Relaxed structures from a DFT study of these cases:
- Al on Ta's site in Ta4N5 (I4/m)
- Al on N's site in Ta4N5 (I4/m)
- dissolved Al in Ta4N5 (I4/m)
- interstitial Al in Ta4N5 (I4/m)
- Al migration by the interstitial mechanism in Ta4N5 (I4/m)

They can include metastable forms and reference structures, such as a clean host or a free molecule. Learned potentials proposed many of the starting structures, and made any amorphous part.

The perfect supercell (75 N and 60 Ta atoms), relaxed in r2SCAN:
135
Lattice="10.2953 -3.4318 6.4 -3.4318 -10.2953 -6.4 3.4318 10.2953 -6.4" pbc="T T T"
Ta 1.938 -0.72 -10.665
Ta 0.717 1.944 -10.652
Ta 1.49 -2.713 -8.561
Ta 2.706 1.484 -8.564
N 0.62 -4.746 -8.533
N 3.433 -3.43 -8.535
N -0.641 -2.125 -8.523
N 6.225 -2.118 -8.55
Ta 4.149 -1.486 -8.505
N 2.119 -0.635 -8.522
N 4.738 0.635 -8.548
N 3.424 3.428 -8.534
Ta 1.484 4.153 -8.53
N 2.11 6.235 -8.537
Ta -0.723 -8.806 -6.385
Ta 1.932 -7.586 -6.406
N -0.002 -6.859 -6.406
Ta -1.94 -6.145 -6.427
N 2.79 -5.557 -6.389
Ta 0.718 -4.913 -6.423
N -1.316 -4.064 -6.386
N 5.557 -4.066 -6.393
N 1.305 -2.8 -6.415
N 8.178 -2.801 -6.412
Ta 6.14 -1.944 -6.414
N 4.057 -1.321 -6.395
Ta 1.932 -0.718 -6.378
Ta 8.802 -0.719 -6.38
N 6.86 -0.002 -6.401
Ta 4.918 0.719 -6.404
N 2.794 1.301 -6.41
Ta 0.716 1.942 -6.389
Ta 7.579 1.941 -6.404
N 5.539 2.802 -6.4
N 4.06 5.553 -6.389
N 2.795 8.174 -6.411
Ta 1.491 -9.579 -4.292
N -0.633 -8.976 -4.276
Ta 4.149 -8.347 -4.29
N 2.12 -7.498 -4.253
N 4.74 -6.234 -4.283
Ta 9.572 -5.373 -4.264
N 0.633 -4.74 -4.28
N 7.488 -4.75 -4.27
N 3.427 -3.436 -4.263
N 10.292 -3.43 -4.268
Ta 1.492 -2.71 -4.264
Ta 8.349 -2.713 -4.295
N -0.626 -2.118 -4.271
N 6.223 -2.129 -4.261
Ta 4.147 -1.49 -4.289
N 2.113 -0.621 -4.269
N 8.976 -0.634 -4.254
N 4.736 0.637 -4.257
Ta 2.706 1.494 -4.255
Ta 9.572 1.492 -4.291
N 7.494 2.12 -4.257
Ta 5.38 2.709 -4.292
N 3.432 3.428 -4.263
N 6.229 4.741 -4.28
N 2.125 6.23 -4.28
N 4.747 7.492 -4.269
Ta 2.707 -5.382 -4.245
Ta 5.366 -4.152 -4.241
Ta 1.485 4.152 -4.247
Ta 8.341 4.154 -4.24
Ta 4.146 5.365 -4.243
Ta 7.58 -4.918 -2.159
N 4.06 -1.31 -2.152
Ta 1.942 -0.723 -2.16
Ta 0.717 1.94 -2.162
N 5.555 -10.933 -2.135
N 8.177 -9.673 -2.137
Ta 6.139 -8.81 -2.108
N 4.065 -8.171 -2.147
Ta 1.934 -7.583 -2.106
Ta 8.795 -7.585 -2.131
N 6.859 -6.864 -2.135
Ta 4.924 -6.143 -2.144
N 2.804 -5.55 -2.135
Ta 0.717 -4.925 -2.136
N 5.542 -4.056 -2.128
N 1.301 -2.801 -2.12
N 8.164 -2.795 -2.14
Ta 6.139 -1.942 -2.106
N 10.925 -1.316 -2.12
Ta 8.804 -0.718 -2.129
N 6.858 -0.002 -2.123
Ta 4.914 0.722 -2.108
N 2.797 1.31 -2.118
N 9.663 1.306 -2.149
Ta 7.579 1.936 -2.108
N 5.555 2.8 -2.15
N 8.177 4.06 -2.129
Ta 6.138 4.924 -2.135
N 10.919 5.555 -2.121
Ta 8.804 6.141 -2.145
N 7.495 -11.598 -0.006
N 6.231 -8.977 0
N 4.73 -6.23 0.008
Ta 2.71 -5.366 -0.025
Ta 9.57 -5.383 0.019
N 7.497 -4.739 -0.013
Ta 5.371 -4.152 -0.018
N 3.423 -3.429 -0.005
N 10.289 -3.436 0.009
Ta 1.475 -2.71 0.022
Ta 8.354 -2.71 0.019
N 6.238 -2.117 0.006
Ta 4.15 -1.496 -0.01
N 2.121 -0.638 -0.012
N 8.979 -0.624 -0.013
N 4.743 0.62 0.001
N 11.6 0.636 0.012
Ta 9.569 1.494 -0.004
N 7.481 2.116 0.001
Ta 12.244 2.708 -0.028
N 10.298 3.429 -0.004
Ta 8.351 4.15 -0.019
Ta 11.01 5.368 0.019
N 8.164 -9.663 2.122
N 6.854 -6.863 2.136
Ta 7.583 -4.926 2.136
N 5.549 -4.067 2.117
N 8.17 -2.807 2.148
Ta 6.141 -1.943 2.115
N 4.061 -1.303 2.143
N 10.915 -1.316 2.123
Ta 8.799 -0.722 2.106
N 6.862 0.002 2.121
N 9.655 1.306 2.146
Ta 8.799 -7.583 2.154
Ta 9.572 -5.368 4.24
N 10.293 -3.43 4.256
Ta 8.346 -2.714 4.273
